Trigonal ZrSb2O6F2 from first principles

This crystal was modelled from ZrP2O6F2 (P-3m1; itself a constructed crystal) by replacing P by Sb.

Method
r2SCAN+D3(BJ): meta-GGA DFT (our DFT code), gave the structure
M06: hybrid DFT (VASP), at the r2SCAN+D3(BJ) geometry
rVV10: plane-wave DFT (our DFT code), relaxed for itself

Computing times, on virtual CPUs of a shared AMD EPYC server
Method | k-points | One run
r2SCAN+D3(BJ) (our DFT code) | 6×6×5 | 37 s on 1 CPU
r2SCAN+D3(BJ) (VASP) | 6×6×5 | not given
rVV10 (our DFT code) | 6×6×5 | 23 s on 1 CPU
TPSS (VASP) | 6×6×5 | not given
M06 (VASP) | 3×3×3 | not given
One run is the wall time to compute the 11-atom cell from scratch, at fixed geometry with those k-points, plus any analysis of its bands, orbitals and charges, which differs between methods.

The cell's proportions changed by 29% as it relaxed. A machine-learned potential finds that this structure, once disturbed, distorts and gains at least 57 meV per atom. Relaxed with r2SCAN+D3(BJ) (VASP) in place of r2SCAN+D3(BJ) (our DFT code), this cell has proportions that differ by 3%, so its geometry is uncertain. Spin-orbit coupling is left out of the properties listed below, though the crystal holds Sb. M06 is a global hybrid meta-GGA of the Minnesota family, with many parameters that were fitted to molecules. M06 typically makes a semiconductor's gap 0.5 eV too wide.

Structure
The crystal is trigonal, P-3m1 (No. 164), with a = 6.086 Å, c = 5.084 Å. Its sites are O 6i (0.1620, 0.3239, 0.231); F 2d (2/3, 1/3, 0.329); Sb 2d (1/3, 2/3, 0.298); Zr 1a (0, 0, 0). Zr has 6 O at 2.07 Å; Sb has 1 F at 1.90 and 3 O at 1.84 Å.

Properties
Property | r2SCAN+D3(BJ) | M06 | rVV10
Band gap (eV) | 2.98 | 4.93 | 1.84
Formation energy (eV/atom) | −2.083 | n/a | −1.999
Volume per atom (Å³) | 14.83 | n/a | 15.07
Bulk modulus (GPa) | n/a | n/a | 45
Harmonic-mean electron mass (m_e) | 0.496 | n/a | 0.430
Harmonic-mean hole mass (m_e) | 2.79 | n/a | 2.66

In r2SCAN+D3(BJ) the gap is direct; the valence edge is mainly O p. AK13 in the program VASP disagrees on the harmonic-mean electron mass, giving 0.701 m_e. The hybrid HSE06+D3 in the program VASP has no result, as it relaxes the crystal to another structure.

Stability
At 0 K, r2SCAN+D3(BJ) finds no imaginary vibration at the zone centre, though r2SCAN+D3(BJ) in the program VASP finds it unstable, with imaginary vibration at the zone centre (down to 31i cm⁻¹).